Relaxed structures from a DFT study of the etch step HBr(g) → Br (on 1 Ti) + H (on 1 O) (HBr splitting its H-Br bond, starting over Ti and O) on bare anatase TiO2(001)

They can include metastable forms and reference structures, such as a clean host or a free molecule. Learned potentials proposed many of the starting structures, and made any amorphous part.

A slab (BrHO72Ti36), relaxed in r2SCAN+rVV10 with the first 54 atoms held:
110
Lattice="11.3252 0 0 0 11.3252 0 0 0 25" pbc="T T F"
O 3.769 2.027 6
O 7.544 2.027 6
O 11.319 2.027 6
O 3.769 5.802 6
O 7.544 5.802 6
O 11.319 5.802 6
O 3.769 9.577 6
O 7.544 9.577 6
O 11.319 9.577 6
Ti 3.769 3.681 6.552
Ti 7.544 3.681 6.552
Ti 11.319 3.681 6.552
Ti 3.769 7.456 6.552
Ti 7.544 7.456 6.552
Ti 11.319 7.456 6.552
Ti 3.769 11.231 6.552
Ti 7.544 11.231 6.552
Ti 11.319 11.231 6.552
O 1.882 0.134 6.915
O 5.657 0.134 6.915
O 9.432 0.134 6.915
O 1.882 3.909 6.915
O 5.657 3.909 6.915
O 9.432 3.909 6.915
O 1.882 7.684 6.915
O 5.657 7.684 6.915
O 9.432 7.684 6.915
O 3.769 3.637 8.476
O 7.544 3.637 8.476
O 11.319 3.637 8.476
O 3.769 7.412 8.476
O 7.544 7.412 8.476
O 11.319 7.412 8.476
O 3.769 11.187 8.476
O 7.544 11.187 8.476
O 11.319 11.187 8.476
Ti 1.881 3.761 8.87
Ti 5.657 3.761 8.87
Ti 9.432 3.761 8.87
Ti 1.881 7.536 8.87
Ti 5.657 7.536 8.87
Ti 9.432 7.536 8.87
Ti 1.881 11.311 8.87
Ti 5.657 11.311 8.87
Ti 9.432 11.311 8.87
O 1.881 1.839 9.29
O 5.657 1.839 9.29
O 9.432 1.839 9.29
O 1.881 5.614 9.29
O 5.657 5.614 9.29
O 9.432 5.614 9.29
O 1.881 9.389 9.29
O 5.657 9.389 9.29
O 9.432 9.389 9.29
O 1.812 3.727 10.871
O 5.659 3.723 10.862
O 9.507 3.727 10.871
O 1.907 7.504 10.851
O 5.659 7.497 10.859
O 9.411 7.504 10.851
O 1.921 11.279 10.852
O 5.659 11.288 10.861
O 9.398 11.279 10.853
Ti 1.923 9.409 11.241
Ti 9.394 9.411 11.241
Ti 1.842 1.865 11.281
Ti 5.659 1.879 11.3
Ti 9.476 1.867 11.282
Ti 1.844 5.637 11.289
Ti 5.659 5.648 11.289
Ti 9.474 5.639 11.289
Ti 5.659 9.429 11.265
O 11.321 9.341 11.592
O 11.321 1.664 11.676
O 3.748 1.787 11.697
O 7.57 1.787 11.698
O 3.762 5.51 11.68
O 7.555 5.51 11.68
O 11.322 5.678 11.699
O 3.788 9.3 11.655
O 7.529 9.3 11.655
O 1.867 5.809 13.242
O 5.659 5.775 13.246
O 9.451 5.809 13.241
O 1.891 9.521 13.184
O 9.427 9.521 13.184
O 5.659 9.579 13.229
O 1.81 1.983 13.271
O 5.659 1.984 13.25
O 9.508 1.984 13.271
Ti 11.321 9.438 13.468
Ti 3.75 1.791 13.605
Ti 7.568 1.791 13.605
Ti 3.758 5.551 13.59
Ti 7.559 5.55 13.59
Ti 3.78 9.34 13.59
Ti 7.538 9.34 13.59
Ti 11.322 1.518 13.713
Ti 11.321 6.095 13.727
O 3.741 0.125 14.131
O 7.577 0.125 14.13
O 3.744 3.885 14.12
O 7.574 3.884 14.12
O 3.778 7.691 14.132
O 7.539 7.69 14.132
O 11.321 11.168 14.154
O 11.322 7.818 14.254
O 11.32 5.231 15.25
H 11.322 4.311 15.589
Br 0.002 2.26 16.053

A slab (BrHO72Ti36), relaxed in r2SCAN+rVV10 with the first 54 atoms held:
110
Lattice="11.3252 0 0 0 11.3252 0 0 0 25" pbc="T T F"
O 3.769 2.027 6
O 7.544 2.027 6
O 11.319 2.027 6
O 3.769 5.802 6
O 7.544 5.802 6
O 11.319 5.802 6
O 3.769 9.577 6
O 7.544 9.577 6
O 11.319 9.577 6
Ti 3.769 3.681 6.552
Ti 7.544 3.681 6.552
Ti 11.319 3.681 6.552
Ti 3.769 7.456 6.552
Ti 7.544 7.456 6.552
Ti 11.319 7.456 6.552
Ti 3.769 11.231 6.552
Ti 7.544 11.231 6.552
Ti 11.319 11.231 6.552
O 1.882 0.134 6.915
O 5.657 0.134 6.915
O 9.432 0.134 6.915
O 1.882 3.909 6.915
O 5.657 3.909 6.915
O 9.432 3.909 6.915
O 1.882 7.684 6.915
O 5.657 7.684 6.915
O 9.432 7.684 6.915
O 3.769 3.637 8.476
O 7.544 3.637 8.476
O 11.319 3.637 8.476
O 3.769 7.412 8.476
O 7.544 7.412 8.476
O 11.319 7.412 8.476
O 3.769 11.187 8.476
O 7.544 11.187 8.476
O 11.319 11.187 8.476
Ti 1.881 3.761 8.87
Ti 5.657 3.761 8.87
Ti 9.432 3.761 8.87
Ti 1.881 7.536 8.87
Ti 5.657 7.536 8.87
Ti 9.432 7.536 8.87
Ti 1.881 11.311 8.87
Ti 5.657 11.311 8.87
Ti 9.432 11.311 8.87
O 1.881 1.839 9.29
O 5.657 1.839 9.29
O 9.432 1.839 9.29
O 1.881 5.614 9.29
O 5.657 5.614 9.29
O 9.432 5.614 9.29
O 1.881 9.389 9.29
O 5.657 9.389 9.29
O 9.432 9.389 9.29
O 1.936 7.504 10.849
O 9.381 7.503 10.849
O 1.891 3.729 10.856
O 5.659 3.717 10.859
O 9.426 3.729 10.856
O 5.659 7.507 10.862
O 1.812 11.285 10.872
O 5.659 11.283 10.864
O 9.506 11.285 10.872
Ti 1.923 5.637 11.238
Ti 9.394 5.639 11.239
Ti 1.845 1.853 11.282
Ti 5.659 1.874 11.297
Ti 9.473 1.856 11.283
Ti 5.658 5.653 11.264
Ti 1.839 9.408 11.287
Ti 5.659 9.43 11.296
Ti 9.48 9.41 11.287
O 11.321 5.652 11.583
O 3.75 1.757 11.695
O 7.568 1.757 11.696
O 11.321 1.939 11.701
O 3.788 5.518 11.653
O 7.529 5.518 11.653
O 11.321 9.236 11.667
O 3.759 9.334 11.682
O 7.557 9.333 11.682
O 1.89 5.734 13.182
O 9.426 5.734 13.182
O 5.658 5.757 13.231
O 1.841 9.477 13.244
O 5.659 9.518 13.247
O 9.476 9.478 13.244
O 1.829 1.946 13.281
O 9.489 1.945 13.283
O 5.659 1.974 13.252
Ti 11.321 5.731 13.461
Ti 3.757 1.756 13.605
Ti 7.561 1.756 13.605
Ti 3.777 5.54 13.586
Ti 7.539 5.541 13.586
Ti 3.752 9.302 13.591
Ti 7.564 9.302 13.591
Ti 11.322 2.329 13.707
Ti 11.321 9.077 13.749
O 3.751 0.09 14.118
O 7.566 0.091 14.12
O 3.756 3.883 14.129
O 7.56 3.883 14.129
O 11.321 4.015 14.142
O 3.758 7.631 14.115
O 7.559 7.63 14.115
O 11.321 7.363 14.253
O 11.319 9.902 15.303
H 11.322 10.82 15.638
Br 0.007 1.581 16.031
